Relaxed structures: Im-3m Na(100) on Pm-3m RbCaF3(100)

9 cells of Na(100) on 8 of RbCaF3(100), with [010] along [011]; the film is strained by +0.0% and +0.0% in the plane and +0.5% along its normal. The learned potential PET-MAD placed the film on the substrate, for up to three pairs of terminations. DFT then relaxed up to 6 Å on each side of the interface, with the rest of the substrate held and the rest of the film rigid, and the same atoms of each slab alone.

The interface (Ca40F120Na54Rb40), relaxed in r2SCAN+rVV10:
254
Lattice="8.8753 8.8753 0 -8.8753 8.8753 0 0 0 46.08" pbc="T T F"
F -2.22 2.223 6.69
F 2.217 2.223 6.69
F -6.658 6.66 6.69
F -2.22 6.66 6.69
F 2.217 6.66 6.69
F 6.655 6.66 6.69
F -2.221 11.098 6.69
F 2.217 11.098 6.69
Rb -0.002 4.436 6.909
Rb 4.436 4.436 6.909
Rb -4.439 8.874 6.909
Rb -0.002 8.874 6.909
Rb 4.436 8.874 6.909
Rb 8.874 8.874 6.909
Rb -0.002 13.312 6.909
Rb 4.436 13.312 6.909
F -0.004 2.214 8.926
Ca 2.214 2.217 8.893
F -2.224 4.437 8.929
F 2.213 4.437 8.929
F -4.442 6.652 8.926
Ca -2.224 6.655 8.893
F -0.004 6.652 8.926
Ca 2.214 6.655 8.893
F 4.434 6.652 8.926
Ca 6.651 6.655 8.893
F -6.662 8.875 8.929
F -2.224 8.875 8.929
F 2.213 8.875 8.929
F 6.651 8.875 8.929
F -4.442 11.09 8.926
Ca -2.224 11.092 8.893
F -0.004 11.09 8.926
Ca 2.214 11.092 8.893
F 4.434 11.09 8.926
Ca 6.651 11.092 8.893
F -2.224 13.313 8.929
F 2.213 13.313 8.929
F -0.004 15.527 8.926
Ca 2.214 15.53 8.893
F -2.218 2.222 11.125
F 2.219 2.222 11.125
F -6.656 6.659 11.125
F -2.218 6.659 11.125
F 2.22 6.659 11.125
F 6.657 6.659 11.125
F -2.218 11.097 11.125
F 2.219 11.097 11.125
Rb -0.006 4.434 11.156
Rb 4.432 4.434 11.156
Rb -4.444 8.871 11.156
Rb -0.006 8.871 11.156
Rb 4.432 8.871 11.156
Rb 8.869 8.872 11.156
Rb -0.006 13.309 11.156
Rb 4.432 13.309 11.156
Ca -2.219 2.219 13.34
F 0 2.219 13.34
Ca 2.219 2.219 13.34
F -2.219 4.438 13.34
F 2.219 4.438 13.34
Ca -6.657 6.656 13.34
F -4.438 6.657 13.34
Ca -2.219 6.656 13.34
F 0 6.657 13.34
Ca 2.219 6.657 13.34
F 4.438 6.657 13.34
Ca 6.657 6.657 13.34
F -6.657 8.875 13.34
F -2.219 8.875 13.34
F 2.219 8.875 13.34
F 6.656 8.875 13.34
F -4.438 11.094 13.34
Ca -2.219 11.094 13.34
F 0 11.094 13.34
Ca 2.219 11.094 13.34
F 4.438 11.094 13.34
F -2.219 13.313 13.34
F 2.219 13.313 13.34
F 0 15.532 13.34
Rb 0 0 15.559
F -2.219 2.219 15.559
F 2.219 2.219 15.559
Rb -4.438 4.438 15.559
Rb 0 4.438 15.559
Rb 4.438 4.438 15.559
F -6.657 6.656 15.559
F -2.219 6.656 15.559
F 2.219 6.657 15.559
F 6.657 6.657 15.559
Rb -4.438 8.875 15.559
Rb 0 8.875 15.559
Rb 4.438 8.875 15.559
F -2.219 11.094 15.559
F 2.219 11.094 15.559
Rb 0 13.313 15.559
Ca -2.219 2.219 17.778
F 0 2.219 17.778
Ca 2.219 2.219 17.778
F -2.219 4.438 17.778
F 2.219 4.438 17.778
Ca -6.657 6.656 17.778
F -4.438 6.657 17.778
Ca -2.219 6.656 17.778
F 0 6.657 17.778
Ca 2.219 6.657 17.778
F 4.438 6.657 17.778
Ca 6.657 6.657 17.778
F -6.657 8.875 17.778
F -2.219 8.875 17.778
F 2.219 8.875 17.778
F 6.656 8.875 17.778
F -4.438 11.094 17.778
Ca -2.219 11.094 17.778
F 0 11.094 17.778
Ca 2.219 11.094 17.778
F 4.438 11.094 17.778
F -2.219 13.313 17.778
F 2.219 13.313 17.778
F 0 15.532 17.778
Rb 0 0 19.997
F -2.219 2.219 19.997
F 2.219 2.219 19.997
Rb -4.438 4.438 19.997
Rb 0 4.438 19.997
Rb 4.438 4.438 19.997
F -6.657 6.656 19.997
F -2.219 6.656 19.997
F 2.219 6.657 19.997
F 6.657 6.657 19.997
Rb -4.438 8.875 19.997
Rb 0 8.875 19.997
Rb 4.438 8.875 19.997
F -2.219 11.094 19.997
F 2.219 11.094 19.997
Rb 0 13.313 19.997
Ca -2.219 2.219 22.216
F 0 2.219 22.216
Ca 2.219 2.219 22.216
F -2.219 4.438 22.216
F 2.219 4.438 22.216
Ca -6.657 6.656 22.216
F -4.438 6.657 22.216
Ca -2.219 6.656 22.216
F 0 6.657 22.216
Ca 2.219 6.657 22.216
F 4.438 6.657 22.216
Ca 6.657 6.657 22.216
F -6.657 8.875 22.216
F -2.219 8.875 22.216
F 2.219 8.875 22.216
F 6.656 8.875 22.216
F -4.438 11.094 22.216
Ca -2.219 11.094 22.216
F 0 11.094 22.216
Ca 2.219 11.094 22.216
F 4.438 11.094 22.216
F -2.219 13.313 22.216
F 2.219 13.313 22.216
F 0 15.532 22.216
Rb 4.435 4.478 24.298
Rb 0.041 8.884 24.303
Rb -0.003 13.306 24.32
Rb -0.012 0.013 24.429
F 2.091 2.167 24.433
F -2.062 2.321 24.444
Rb -4.424 4.446 24.407
F -2.261 6.52 24.432
F 6.633 6.633 24.422
F -6.612 6.688 24.443
F 2.255 6.683 24.443
Rb -4.449 8.857 24.366
Rb 4.437 8.87 24.41
F 2.135 11.092 24.42
F -2.151 11.157 24.41
Rb 0.004 4.439 24.459
F 4.446 11.115 26.243
F -2.012 8.893 26.35
F 6.643 8.872 26.396
F -4.42 11.36 26.373
F 2.364 4.447 26.491
F 4.457 6.359 26.524
F 0.014 6.856 26.494
F 1.985 8.892 26.506
F 1.972 13.311 26.496
F 0.005 15.336 26.473
Ca -2.208 6.686 26.613
Ca 6.669 6.685 26.611
F -4.425 6.899 26.586
F -6.377 8.885 26.593
Ca -6.63 11.099 26.613
Ca -2.233 11.08 26.585
Ca 2.28 11.105 26.608
Ca 6.629 11.08 26.645
F -2.086 13.309 26.621
Ca 2.217 15.527 26.639
Ca 2.23 6.666 26.651
F 0.011 11.114 26.682
F 0.023 2.193 26.823
F -2.218 4.465 26.809
Na 4.406 4.447 27.888
Na 0.028 8.897 27.851
Na 0 13.301 27.882
Na -4.729 8.573 28.408
Na 0.2 2.122 29.192
Na -2.334 4.632 29.199
Na 6.537 8.574 29.542
Na 4.079 11.027 29.698
Na -2.392 10.956 30.204
Na 0.83 5.267 30.938
Na -2.057 7.748 30.933
Na 3.38 7.811 30.877
Na -5.592 11.227 30.94
Na 3.473 14.254 30.926
Na 0.891 16.807 30.925
Na 0.882 11.088 31.035
Na -2.217 14.239 30.994
Na -2.102 2.295 31.714
Na -5.077 8.236 33.205
Na 3.742 5.121 33.323
Na 6.619 8.069 33.342
Na 0.695 8.17 33.33
Na 0.682 13.995 33.321
Na 0.817 2.185 33.392
Na -2.258 5.246 33.371
Na 3.639 11.066 33.365
Na -2.222 11.09 33.505
Na 0.734 5.17 35.462
Na -2.224 8.128 35.462
Na 3.693 8.128 35.462
Na -5.183 11.086 35.462
Na 0.734 11.086 35.462
Na 6.651 11.086 35.462
Na -2.224 14.045 35.462
Na 3.693 14.045 35.462
Na 0.734 17.003 35.462
Na 0.726 2.2 37.549
Na -2.232 5.159 37.549
Na 3.684 5.159 37.549
Na -5.191 8.117 37.549
Na 0.726 8.117 37.549
Na 6.643 8.117 37.549
Na -2.232 11.076 37.549
Na 3.684 11.076 37.549
Na 0.726 14.034 37.549
Na 0.727 5.162 39.665
Na -2.231 8.12 39.665
Na 3.686 8.12 39.665
Na -5.19 11.079 39.665
Na 0.727 11.079 39.665
Na 6.644 11.079 39.665
Na -2.231 14.037 39.665
Na 3.686 14.037 39.665
Na 0.727 16.996 39.665

The strained slab of Im-3m Na(100) alone (Na54), relaxed in r2SCAN+rVV10:
54
Lattice="8.8753 8.8753 0 -8.8753 8.8753 0 0 0 24" pbc="T T F"
Na 3.675 5.157 6.743
Na -5.189 8.111 6.739
Na 6.653 8.121 6.733
Na -2.226 11.068 6.741
Na 3.697 11.083 6.747
Na 0.741 14.037 6.741
Na 0.722 2.203 6.752
Na -2.225 5.152 6.765
Na 0.731 8.112 6.752
Na 0.724 5.166 8.906
Na -2.243 8.123 8.905
Na 3.7 8.124 8.895
Na -5.188 11.077 8.893
Na 0.732 11.086 8.897
Na 6.642 11.069 8.913
Na -2.227 14.04 8.889
Na 3.685 14.038 8.911
Na 0.727 16.993 8.901
Na 0.732 2.205 10.975
Na -2.23 5.161 10.974
Na 3.685 5.159 10.967
Na -5.197 8.123 10.979
Na 0.728 8.123 10.967
Na 6.643 8.116 10.974
Na -2.23 11.083 10.969
Na 3.682 11.074 10.975
Na 0.72 14.037 10.975
Na 0.727 5.165 13.064
Na -2.231 8.124 13.064
Na 3.686 8.124 13.064
Na -5.189 11.082 13.064
Na 0.727 11.082 13.064
Na 6.644 11.082 13.064
Na -2.231 14.041 13.064
Na 3.686 14.041 13.064
Na 0.727 16.999 13.064
Na 0.719 2.196 15.151
Na -2.239 5.155 15.151
Na 3.677 5.155 15.151
Na -5.198 8.113 15.151
Na 0.719 8.113 15.151
Na 6.636 8.113 15.151
Na -2.24 11.072 15.151
Na 3.677 11.072 15.151
Na 0.719 14.03 15.151
Na 0.72 5.158 17.267
Na -2.238 8.116 17.267
Na 3.679 8.116 17.267
Na -5.197 11.075 17.267
Na 0.72 11.075 17.267
Na 6.637 11.075 17.267
Na -2.238 14.033 17.267
Na 3.679 14.033 17.267
Na 0.72 16.991 17.267

The interface (Ca40F120Na54Rb40), relaxed in r2SCAN+rVV10:
254
Lattice="8.8753 8.8753 0 -8.8753 8.8753 0 0 0 46.08" pbc="T T F"
F -0.003 2.216 6.613
Ca 2.216 2.218 6.617
F -2.227 4.437 6.608
F 2.211 4.437 6.608
F -4.441 6.654 6.613
Ca -2.222 6.655 6.617
F -0.003 6.654 6.613
Ca 2.216 6.655 6.617
F 4.434 6.654 6.613
Ca 6.653 6.655 6.617
F -6.664 8.875 6.608
F -2.227 8.875 6.608
F 2.211 8.875 6.608
F 6.649 8.875 6.608
F -4.441 11.091 6.613
Ca -2.222 11.093 6.617
F -0.003 11.091 6.613
Ca 2.216 11.093 6.617
F 4.434 11.091 6.613
Ca 6.653 11.093 6.617
F -2.227 13.312 6.608
F 2.211 13.312 6.608
F -0.003 15.529 6.613
Ca 2.216 15.531 6.617
F -2.218 2.219 8.776
F 2.22 2.219 8.776
Rb -0.003 4.438 8.755
Rb 4.434 4.438 8.755
F -6.655 6.656 8.776
F -2.218 6.656 8.776
F 2.22 6.656 8.776
F 6.658 6.656 8.776
Rb -4.441 8.875 8.755
Rb -0.003 8.875 8.755
Rb 4.434 8.875 8.755
Rb 8.872 8.875 8.755
F -2.218 11.094 8.776
F 2.22 11.094 8.776
Rb -0.003 13.313 8.755
Rb 4.434 13.313 8.755
Ca -2.219 2.219 10.998
F 0 2.219 10.998
Ca 2.219 2.219 10.998
F -2.219 4.438 10.998
F 2.219 4.438 10.998
Ca -6.657 6.656 10.998
F -4.438 6.657 10.998
Ca -2.219 6.656 10.998
F 0 6.657 10.998
Ca 2.219 6.657 10.998
F 4.438 6.657 10.998
Ca 6.657 6.657 10.998
F -6.657 8.875 10.998
F -2.219 8.875 10.998
F 2.219 8.875 10.998
F 6.656 8.875 10.998
F -4.438 11.094 10.998
Ca -2.219 11.094 10.998
F 0 11.094 10.998
Ca 2.219 11.094 10.998
F 4.438 11.094 10.998
F -2.219 13.313 10.998
F 2.219 13.313 10.998
F 0 15.532 10.998
Rb 0 0 13.217
F -2.219 2.219 13.217
F 2.219 2.219 13.217
Rb -4.438 4.438 13.217
Rb 0 4.438 13.217
Rb 4.438 4.438 13.217
F -6.657 6.656 13.217
F -2.219 6.656 13.217
F 2.219 6.657 13.217
F 6.657 6.657 13.217
Rb -4.438 8.875 13.217
Rb 0 8.875 13.217
Rb 4.438 8.875 13.217
F -2.219 11.094 13.217
F 2.219 11.094 13.217
Rb 0 13.313 13.217
Ca -2.219 2.219 15.435
F 0 2.219 15.435
Ca 2.219 2.219 15.435
F -2.219 4.438 15.435
F 2.219 4.438 15.435
Ca -6.657 6.656 15.435
F -4.438 6.657 15.435
Ca -2.219 6.656 15.435
F 0 6.657 15.435
Ca 2.219 6.657 15.435
F 4.438 6.657 15.435
Ca 6.657 6.657 15.435
F -6.657 8.875 15.435
F -2.219 8.875 15.435
F 2.219 8.875 15.435
F 6.656 8.875 15.435
F -4.438 11.094 15.435
Ca -2.219 11.094 15.435
F 0 11.094 15.435
Ca 2.219 11.094 15.435
F 4.438 11.094 15.435
F -2.219 13.313 15.435
F 2.219 13.313 15.435
F 0 15.532 15.435
Rb 0 0 17.654
F -2.219 2.219 17.654
F 2.219 2.219 17.654
Rb -4.438 4.438 17.654
Rb 0 4.438 17.654
Rb 4.438 4.438 17.654
F -6.657 6.656 17.654
F -2.219 6.656 17.654
F 2.219 6.657 17.654
F 6.657 6.657 17.654
Rb -4.438 8.875 17.654
Rb 0 8.875 17.654
Rb 4.438 8.875 17.654
F -2.219 11.094 17.654
F 2.219 11.094 17.654
Rb 0 13.313 17.654
Ca -2.219 2.219 19.873
F 0 2.219 19.873
Ca 2.219 2.219 19.873
F -2.219 4.438 19.873
F 2.219 4.438 19.873
Ca -6.657 6.656 19.873
F -4.438 6.657 19.873
Ca -2.219 6.656 19.873
F 0 6.657 19.873
Ca 2.219 6.657 19.873
F 4.438 6.657 19.873
Ca 6.657 6.657 19.873
F -6.657 8.875 19.873
F -2.219 8.875 19.873
F 2.219 8.875 19.873
F 6.656 8.875 19.873
F -4.438 11.094 19.873
Ca -2.219 11.094 19.873
F 0 11.094 19.873
Ca 2.219 11.094 19.873
F 4.438 11.094 19.873
F -2.219 13.313 19.873
F 2.219 13.313 19.873
F 0 15.532 19.873
Rb 0.011 4.456 22.037
Rb 4.42 4.459 22.041
Rb -0.025 8.878 21.995
Rb 4.447 8.876 22.005
Rb 8.866 8.877 22.043
Rb 0.012 13.295 22.037
Rb 4.421 13.292 22.041
F -2.168 2.185 22.082
F 2.204 2.268 22.108
F 2.214 6.465 22.073
F -2.258 6.688 22.079
Rb -4.431 8.876 22.052
F -2.253 11.059 22.079
F 2.211 11.283 22.073
F 2.211 15.478 22.108
F -2.173 15.563 22.08
F 2.184 8.874 23.795
F -2.253 4.436 24.193
F -0.006 6.644 24.189
F 4.434 6.694 24.169
F 4.434 11.05 24.164
F -0.005 11.104 24.193
F -2.253 13.312 24.194
Ca -2.229 2.233 24.294
Ca 2.213 2.239 24.334
Ca -2.221 6.64 24.29
F -4.443 6.654 24.328
Ca 2.215 6.717 24.293
F -6.685 8.874 24.255
F -2.291 8.874 24.278
F 6.75 8.874 24.29
Ca 2.215 11.031 24.293
F -4.443 11.094 24.316
Ca -2.22 11.108 24.289
Ca -2.229 15.515 24.291
F -0.006 15.485 24.345
Ca 2.213 15.509 24.333
F -0.006 2.258 24.359
F 2.229 4.475 24.468
F 2.233 13.273 24.47
Rb -0.133 8.874 26.096
Rb 4.568 8.873 26.106
Rb -0.01 4.408 26.32
Rb -4.428 4.494 26.321
Rb -8.842 8.865 26.276
Rb -4.485 8.879 26.274
Rb -4.428 13.253 26.319
Rb -0.01 13.344 26.319
F 2.211 7.323 26.431
F 2.214 10.427 26.431
F -2.017 6.523 26.498
F 6.429 6.528 26.499
F -2.024 11.224 26.498
F 6.414 11.227 26.5
F -6.653 6.699 26.557
F -6.63 11.055 26.558
Na 2.211 8.879 28.208
Na -1.706 6.508 28.71
Na 6.117 6.5 28.709
Na -1.704 11.247 28.708
Na 6.111 11.255 28.711
Na 2.221 2.229 28.81
Na 2.218 15.526 28.811
Na -3.813 8.882 30.125
Na 8.234 8.884 30.113
Na 2.21 11.812 30.649
Na 2.21 5.954 30.652
Na -0.356 8.883 31.048
Na 4.78 8.877 31.051
Na -0.551 3.373 31.15
Na -3.902 5.522 31.167
Na -3.901 12.25 31.159
Na -0.552 14.397 31.155
Na -6.668 8.883 31.767
Na -0.776 6.073 33.292
Na 5.195 6.071 33.297
Na -0.778 11.698 33.291
Na 5.194 11.695 33.292
Na 2.208 3.111 33.377
Na 2.208 8.887 33.395
Na 2.206 14.658 33.379
Na -3.559 8.887 33.497
Na 7.972 8.886 33.49
Na -0.751 2.968 35.471
Na -3.709 5.927 35.471
Na 2.207 5.927 35.471
Na -6.668 8.885 35.471
Na -0.751 8.885 35.471
Na 5.166 8.885 35.471
Na -3.709 11.844 35.471
Na 2.207 11.844 35.471
Na -0.751 14.802 35.471
Na 2.199 2.958 37.558
Na -0.759 5.916 37.558
Na 5.157 5.916 37.558
Na -3.718 8.875 37.558
Na 2.199 8.875 37.558
Na 8.116 8.875 37.558
Na -0.759 11.833 37.558
Na 5.157 11.833 37.558
Na 2.199 14.791 37.558
Na -0.758 2.961 39.674
Na -3.716 5.919 39.674
Na 2.2 5.919 39.674
Na -6.675 8.878 39.674
Na -0.758 8.878 39.674
Na 5.159 8.878 39.674
Na -3.716 11.836 39.674
Na 2.2 11.836 39.674
Na -0.758 14.794 39.674
